Relaxed structures: F-43m AlSb(110) on P-3m1 ZrS2(0001)

5 cells of AlSb(110) on 12 of ZrS2(0001), with [1-1-1] along [11-20]; the film is strained by +3.3% and +1.2% in the plane and −1.3% along its normal. The learned potential PET-MAD placed the film on the substrate, for up to three pairs of terminations. DFT then relaxed up to 6 Å on each side of the interface, with the rest of the substrate held and the rest of the film rigid, and the same atoms of each slab alone.

The interface (55 Al, 96 S, 55 Sb and 48 Zr atoms), relaxed in r2SCAN+rVV10:
254
Lattice="-11.0336 0 0 3.6779 -12.7406 0 0 0 57.6" pbc="T T F"
S -5.518 -11.686 6.685
S -1.84 -11.686 6.685
S 1.838 -11.686 6.685
S -7.357 -8.501 6.685
S -3.679 -8.501 6.685
S -0.001 -8.501 6.685
S -9.196 -5.316 6.685
S -5.518 -5.316 6.685
S -1.84 -5.316 6.685
S -7.357 -2.131 6.685
S -3.679 -2.131 6.685
S -0.001 -2.131 6.685
Zr -5.521 -9.568 8.124
Zr -1.843 -9.568 8.124
Zr 1.835 -9.568 8.124
Zr -7.359 -6.383 8.124
Zr -3.682 -6.383 8.124
Zr -0.004 -6.383 8.124
Zr -9.198 -3.198 8.124
Zr -5.521 -3.198 8.124
Zr -1.843 -3.198 8.124
Zr -7.359 -0.013 8.124
Zr -3.682 -0.013 8.124
Zr -0.004 -0.013 8.124
S -7.356 -10.621 9.557
S -3.678 -10.621 9.557
S 0 -10.621 9.557
S -5.517 -7.436 9.557
S -1.839 -7.436 9.557
S 1.839 -7.436 9.557
S -7.356 -4.251 9.557
S -3.678 -4.251 9.557
S 0 -4.251 9.557
S -9.195 -1.066 9.557
S -5.517 -1.066 9.557
S -1.839 -1.066 9.557
S -5.517 -11.679 12.479
S -1.839 -11.679 12.479
S 1.839 -11.679 12.479
S -7.356 -8.494 12.479
S -3.678 -8.494 12.479
S 0 -8.494 12.479
S -9.195 -5.309 12.479
S -5.517 -5.309 12.479
S -1.839 -5.309 12.479
S -7.356 -2.123 12.479
S -3.678 -2.123 12.479
S 0 -2.123 12.479
Zr -5.517 -9.555 13.92
Zr -1.839 -9.555 13.92
Zr 1.839 -9.555 13.92
Zr -7.356 -6.37 13.92
Zr -3.678 -6.37 13.92
Zr 0 -6.37 13.92
Zr -9.195 -3.185 13.92
Zr -5.517 -3.185 13.92
Zr -1.839 -3.185 13.92
Zr -7.356 0 13.92
Zr -3.678 0 13.92
Zr 0 0 13.92
S -7.356 -10.617 15.361
S -3.678 -10.617 15.361
S 0 -10.617 15.361
S -5.517 -7.432 15.361
S -1.839 -7.432 15.361
S 1.839 -7.432 15.361
S -7.356 -4.247 15.361
S -3.678 -4.247 15.361
S 0 -4.247 15.361
S -9.195 -1.062 15.361
S -5.517 -1.062 15.361
S -1.839 -1.062 15.361
S -5.517 -11.679 18.336
S -1.839 -11.679 18.336
S 1.839 -11.679 18.336
S -7.356 -8.494 18.336
S -3.678 -8.494 18.336
S 0 -8.494 18.336
S -9.195 -5.309 18.336
S -5.517 -5.309 18.336
S -1.839 -5.309 18.336
S -7.356 -2.123 18.336
S -3.678 -2.123 18.336
S 0 -2.123 18.336
Zr -5.517 -9.555 19.776
Zr -1.839 -9.555 19.776
Zr 1.839 -9.555 19.776
Zr -7.356 -6.37 19.776
Zr -3.678 -6.37 19.776
Zr 0 -6.37 19.776
Zr -9.195 -3.185 19.776
Zr -5.517 -3.185 19.776
Zr -1.839 -3.185 19.776
Zr -7.356 0 19.776
Zr -3.678 0 19.776
Zr 0 0 19.776
S -7.356 -10.617 21.217
S -3.678 -10.617 21.217
S 0 -10.617 21.217
S -5.517 -7.432 21.217
S -1.839 -7.432 21.217
S 1.839 -7.432 21.217
S -7.356 -4.247 21.217
S -3.678 -4.247 21.217
S 0 -4.247 21.217
S -9.195 -1.062 21.217
S -5.517 -1.062 21.217
S -1.839 -1.062 21.217
S -1.773 -11.59 24.006
S -1.714 -5.269 24.038
S -7.411 -2.121 24.007
S -3.663 -2.092 23.956
S 0.031 -8.559 24.137
S -3.753 -8.471 24.116
S -5.73 -5.462 24.31
S -9.065 -5.342 24.393
S -5.781 -11.715 24.53
S 2.051 -11.706 24.471
S -7.321 -8.388 24.499
S 0.078 -1.903 24.474
Zr -3.599 -12.656 25.336
Zr -3.607 -6.267 25.383
Zr -5.501 -3.195 25.37
Zr -3.698 -0.037 25.393
Zr -0.025 -6.457 25.502
Zr -1.901 -3.148 25.451
Zr -1.939 -9.545 25.576
Zr 1.836 -9.521 25.643
Zr -9.087 -3.195 25.575
Zr -5.405 -9.552 25.695
Zr -7.389 -6.349 26.243
Zr -0.061 -0.112 26.386
S -3.698 -4.179 26.847
S -5.529 -1.052 26.864
S -3.612 -10.688 27.043
S -1.843 -7.402 26.981
S -0.115 -10.775 27.075
S 1.56 -7.487 27.126
S -0.064 -4.233 27.127
S -7.255 -3.968 27.145
S -2.201 -1.215 27.108
S -8.792 -1.078 27.108
S -5.109 -7.398 27.216
S -7.418 -10.368 27.489
Al -0.729 -3.707 29.309
Al -0.699 -11.147 29.383
Sb -7.287 -6.572 29.405
Al -4.658 -6.551 29.44
Al -8.332 -1.117 29.435
Sb 0.051 -1.129 29.405
Al -8.075 -9.14 29.489
Sb -3.404 -4.157 29.523
Sb -3.339 -11.546 29.597
Sb 0.331 -8.787 29.66
Sb -7.193 -2.656 31.33
Al -4.484 -2.578 31.408
Sb -3.524 -0.051 31.36
Sb -3.454 -7.748 31.495
Al -8.197 -5.164 31.466
Sb 0.16 -5.049 31.468
Sb -7.099 -10.334 31.609
Al -4.414 -10.227 31.623
Al -0.847 -0.028 31.604
Al -0.746 -7.562 31.657
Al -0.763 -11.527 33.58
Al -8.127 -8.928 33.642
Sb -7.184 -6.406 33.618
Al -4.457 -6.395 33.604
Sb -3.53 -3.851 33.599
Al -0.803 -3.824 33.639
Al -8.111 -1.368 33.562
Sb -3.468 -11.588 33.691
Sb 0.188 -8.989 33.694
Sb 0.192 -1.344 33.667
Sb -7.186 -10.242 35.776
Al -4.46 -10.225 35.776
Sb -3.508 -7.694 35.776
Al -0.782 -7.677 35.776
Al -8.137 -5.129 35.776
Sb 0.17 -5.146 35.776
Sb -7.186 -2.598 35.776
Al -4.46 -2.58 35.776
Sb -3.508 -0.049 35.776
Al -0.782 -0.032 35.776
Sb -3.508 -11.516 37.928
Al -0.782 -11.499 37.928
Al -8.137 -8.951 37.928
Sb 0.17 -8.968 37.928
Sb -7.186 -6.42 37.928
Al -4.46 -6.403 37.928
Sb -3.508 -3.872 37.928
Al -0.782 -3.854 37.928
Al -8.137 -1.306 37.928
Sb 0.17 -1.324 37.928
Sb -7.186 -10.242 40.08
Al -4.46 -10.225 40.08
Sb -3.508 -7.694 40.08
Al -0.782 -7.677 40.08
Al -8.137 -5.129 40.08
Sb 0.17 -5.146 40.08
Sb -7.186 -2.598 40.08
Al -4.46 -2.58 40.08
Sb -3.508 -0.049 40.08
Al -0.782 -0.032 40.08
Sb -3.508 -11.516 42.232
Al -0.782 -11.499 42.232
Al -8.137 -8.951 42.232
Sb 0.17 -8.968 42.232
Sb -7.186 -6.42 42.232
Al -4.46 -6.403 42.232
Sb -3.508 -3.872 42.232
Al -0.782 -3.854 42.232
Al -8.137 -1.306 42.232
Sb 0.17 -1.324 42.232
Sb -7.186 -10.242 44.384
Al -4.46 -10.225 44.384
Sb -3.508 -7.694 44.384
Al -0.782 -7.677 44.384
Al -8.137 -5.129 44.384
Sb 0.17 -5.146 44.384
Sb -7.186 -2.598 44.384
Al -4.46 -2.58 44.384
Sb -3.508 -0.049 44.384
Al -0.782 -0.032 44.384
Sb -3.526 -11.507 46.546
Al -0.792 -11.496 46.526
Sb 0.152 -8.958 46.546
Al -8.148 -8.948 46.526
Sb -7.204 -6.41 46.546
Al -4.47 -6.399 46.526
Sb -3.526 -3.862 46.546
Al -0.792 -3.851 46.526
Al -8.148 -1.303 46.526
Sb 0.152 -1.314 46.546
Sb -7.168 -10.277 48.664
Sb -3.491 -7.729 48.664
Sb 0.187 -5.181 48.664
Sb -7.168 -2.633 48.664
Sb -3.491 -0.085 48.664
Al -4.446 -10.256 48.762
Al -0.768 -7.708 48.762
Al -8.124 -5.16 48.762
Al -4.446 -2.612 48.762
Al -0.768 -0.064 48.762
Al -1.042 -11.126 50.272
Al -8.398 -8.578 50.272
Al -4.72 -6.03 50.272
Al -1.042 -3.482 50.272
Al -8.398 -0.934 50.272
Sb -3.593 -11.384 51.036
Sb 0.085 -8.836 51.036
Sb -7.271 -6.288 51.036
Sb -3.593 -3.74 51.036
Sb 0.085 -1.192 51.036

The strained slab of F-43m AlSb(110) alone (55 Al and 55 Sb atoms), relaxed in r2SCAN+rVV10:
110
Lattice="-11.0336 0 0 3.6779 -12.7406 0 0 0 35.84" pbc="T T F"
Sb -3.584 -11.376 6.967
Sb 0.095 -8.829 6.968
Sb -7.263 -6.278 6.968
Sb -3.582 -3.73 6.969
Sb 0.096 -1.182 6.969
Al -1.035 -11.114 7.735
Al -8.39 -8.563 7.736
Al -4.714 -6.014 7.739
Al -1.034 -3.467 7.737
Al -8.389 -0.922 7.735
Al -4.43 -10.24 9.24
Al -0.752 -7.693 9.24
Al -8.109 -5.143 9.241
Al -4.431 -2.595 9.24
Al -0.753 -0.047 9.24
Sb -7.154 -10.262 9.339
Sb -3.477 -7.714 9.34
Sb 0.201 -5.167 9.34
Sb -7.155 -2.618 9.339
Sb -3.477 -0.07 9.339
Sb -3.508 -11.494 11.453
Al -0.779 -11.479 11.474
Al -8.135 -8.932 11.474
Sb 0.169 -8.946 11.454
Sb -7.186 -6.399 11.453
Al -4.456 -6.383 11.474
Sb -3.508 -3.85 11.453
Al -0.778 -3.835 11.474
Al -8.134 -1.287 11.474
Sb 0.171 -1.301 11.453
Sb -7.176 -10.235 13.613
Al -4.45 -10.218 13.613
Sb -3.498 -7.687 13.613
Al -0.772 -7.67 13.613
Al -8.128 -5.121 13.613
Sb 0.179 -5.138 13.613
Sb -7.176 -2.59 13.613
Al -4.45 -2.573 13.613
Sb -3.498 -0.042 13.613
Al -0.772 -0.025 13.613
Sb -3.498 -11.509 15.765
Al -0.772 -11.492 15.765
Sb 0.179 -8.961 15.765
Al -8.128 -8.944 15.765
Sb -7.176 -6.413 15.765
Al -4.45 -6.396 15.765
Sb -3.498 -3.865 15.765
Al -0.772 -3.847 15.765
Al -8.128 -1.299 15.765
Sb 0.179 -1.316 15.765
Sb -7.176 -10.235 17.917
Al -4.45 -10.218 17.917
Sb -3.498 -7.687 17.917
Al -0.772 -7.67 17.917
Al -8.128 -5.121 17.917
Sb 0.179 -5.138 17.917
Sb -7.176 -2.59 17.917
Al -4.45 -2.573 17.917
Sb -3.498 -0.042 17.917
Al -0.772 -0.025 17.917
Sb -3.498 -11.509 20.069
Al -0.772 -11.492 20.069
Sb 0.179 -8.961 20.069
Al -8.128 -8.944 20.069
Sb -7.176 -6.413 20.069
Al -4.45 -6.396 20.069
Sb -3.498 -3.865 20.069
Al -0.772 -3.847 20.069
Al -8.128 -1.299 20.069
Sb 0.179 -1.316 20.069
Sb -7.176 -10.235 22.221
Al -4.45 -10.218 22.221
Sb -3.498 -7.687 22.221
Al -0.772 -7.67 22.221
Al -8.128 -5.121 22.221
Sb 0.179 -5.138 22.221
Sb -7.176 -2.59 22.221
Al -4.45 -2.573 22.221
Sb -3.498 -0.042 22.221
Al -0.772 -0.025 22.221
Sb -3.516 -11.5 24.383
Al -0.783 -11.489 24.363
Sb 0.161 -8.951 24.383
Al -8.138 -8.941 24.363
Sb -7.194 -6.403 24.383
Al -4.461 -6.392 24.363
Sb -3.516 -3.855 24.383
Al -0.783 -3.844 24.363
Al -8.138 -1.296 24.363
Sb 0.161 -1.307 24.383
Sb -7.159 -10.27 26.501
Sb -3.481 -7.722 26.501
Sb 0.197 -5.174 26.501
Sb -7.159 -2.626 26.501
Sb -3.481 -0.078 26.501
Al -4.436 -10.249 26.599
Al -0.758 -7.701 26.599
Al -8.114 -5.153 26.599
Al -4.436 -2.605 26.599
Al -0.758 -0.057 26.599
Al -1.033 -11.119 28.109
Al -8.388 -8.571 28.109
Al -4.71 -6.023 28.109
Al -1.033 -3.475 28.109
Al -8.388 -0.927 28.109
Sb -3.583 -11.377 28.873
Sb 0.095 -8.829 28.873
Sb -7.261 -6.281 28.873
Sb -3.583 -3.733 28.873
Sb 0.095 -1.185 28.873
